Relaxed structures from a DFT study of the gas-phase ligand exchange TiCl4 + SiH3N(CH3)2 → Ti(N(CH3)2)Cl3 + SiH3Cl

They can include metastable forms and fragments. Learned potentials proposed many of the starting structures.

The reactants' complex (2 C, 4 Cl, 9 H, 1 N, 1 Si and 1 Ti atoms, singlet), relaxed in ωB97X-D3(BJ):
18
pbc="F F F"
Ti -0.054 -0.922 1.829
Cl 1.695 -2.05 1.138
Cl -2.057 -1.514 1.089
Cl -0.272 -1.971 3.748
Cl 0.333 1.051 2.726
C 1.407 0.731 -0.465
H 1.409 1.377 -1.358
H 2.107 -0.098 -0.627
H 1.746 1.315 0.402
N 0.039 0.208 -0.209
C -0.909 1.353 -0.233
H -0.959 1.794 -1.244
H -0.57 2.125 0.469
H -1.911 1.016 0.061
Si -0.424 -0.912 -1.544
H -1.878 -0.821 -1.773
H 0.28 -0.393 -2.748
H 0.019 -2.288 -1.262
